Relaxed surfaces of BN (F-43m)

Miller indices refer to the conventional cell with roughly a = 3.6 Å. A slab's termination, or an adsorbate's site, needn't be the most stable one. Unless it was free, the lattice is the bulk crystal's, which may come from another functional.

A (110) slab (12 B and 12 N atoms), relaxed in r2SCAN+D4:
24
Lattice="2.5476 0 0 0 3.6028 0 0 0 27.1917" pbc="T T F"
N 1.274 0.835 6.588
B 0 0.172 6.799
B 1.274 1.8 7.807
N 0 2.675 7.832
N 1.274 0.893 9.139
B 0 3.599 9.151
B 1.274 1.789 10.408
N 0 2.69 10.41
N 1.274 0.89 11.686
B 0 3.593 11.686
B 1.274 1.791 12.959
N 0 2.692 12.958
N 1.274 0.89 14.233
B 0 3.592 14.233
B 1.274 1.792 15.506
N 0 2.692 15.506
N 1.274 0.889 16.782
B 0 3.591 16.783
B 1.274 1.797 18.041
N 0 2.695 18.052
N 1.274 0.874 19.36
B 0 3.602 19.385
B 1.274 1.973 20.392
N 0 2.637 20.604

A (110) slab (24 B and 24 N atoms), relaxed in r2SCAN+D4:
48
Lattice="2.5476 0 0 0 7.2056 0 0 0 28.4654" pbc="T T F"
N 1.274 0.847 6.575
B 0 0.165 6.732
B 1.274 2.151 7.311
N 0 6.024 7.401
N 0 2.763 7.691
B 1.274 5.467 7.862
B 0 3.583 8.965
N 1.274 4.513 9.029
N 1.274 0.798 9.257
B 0 0.13 9.426
B 1.274 1.82 10.38
N 0 2.706 10.352
B 1.274 5.36 10.394
N 0 6.234 10.423
B 0 3.574 11.647
N 1.274 0.89 11.714
N 1.274 4.469 11.66
B 0 7.197 11.729
N 0 2.681 12.947
B 1.274 5.375 12.948
B 1.274 1.783 12.968
N 0 6.278 12.966
N 1.274 0.878 14.248
B 0 3.581 14.214
N 1.274 4.481 14.217
B 0 7.183 14.251
B 1.274 1.773 15.517
N 0 2.675 15.499
B 1.274 5.385 15.498
N 0 6.283 15.518
B 0 3.595 16.737
N 1.274 0.866 16.805
N 1.274 4.493 16.751
B 0 7.177 16.818
N 0 2.631 18.043
B 1.274 1.757 18.071
B 1.274 5.422 18.085
N 0 6.309 18.114
B 0 3.733 19.039
N 1.274 4.401 19.208
N 1.274 0.91 19.436
B 0 7.186 19.5
B 1.274 1.865 20.603
N 0 6.366 20.774
N 0 2.421 21.064
B 1.274 5.754 21.154
B 0 3.768 21.733
N 1.274 4.45 21.891

A (331) slab (15 B and 15 N atoms), relaxed in r2SCAN+D4 with the first 10 atoms held:
30
Lattice="2.5476 0 0 1.2738 5.5523 0 0 0 24.9582" pbc="T T F"
N 0 0 10.723
B 2.548 4.676 10.929
N 1.274 2.046 11.549
B 2.548 1.169 11.756
N 2.548 4.091 12.376
B 1.274 3.214 12.582
N 2.548 0.584 13.202
B 2.548 5.26 13.409
N 1.274 2.63 14.029
B 2.548 1.753 14.236
N 1.274 0.969 6.558
B 2.548 0.392 6.96
B 1.274 2.393 6.997
N 2.548 3.058 7.257
N 1.274 5.035 8.165
B 2.548 4.152 8.301
N 1.274 1.451 9.185
B 2.548 0.656 9.264
N 2.548 3.542 9.86
B 1.274 2.663 10.024
N 2.548 4.629 14.942
B 1.274 3.751 15.122
B 1.274 0.367 15.658
N 2.548 1.121 15.689
N 1.274 3.105 16.638
B 2.548 2.22 16.853
B 1.274 4.199 17.671
N 2.548 1.415 18.141
N 2.548 4.778 18.062
B 1.274 0.712 18.221
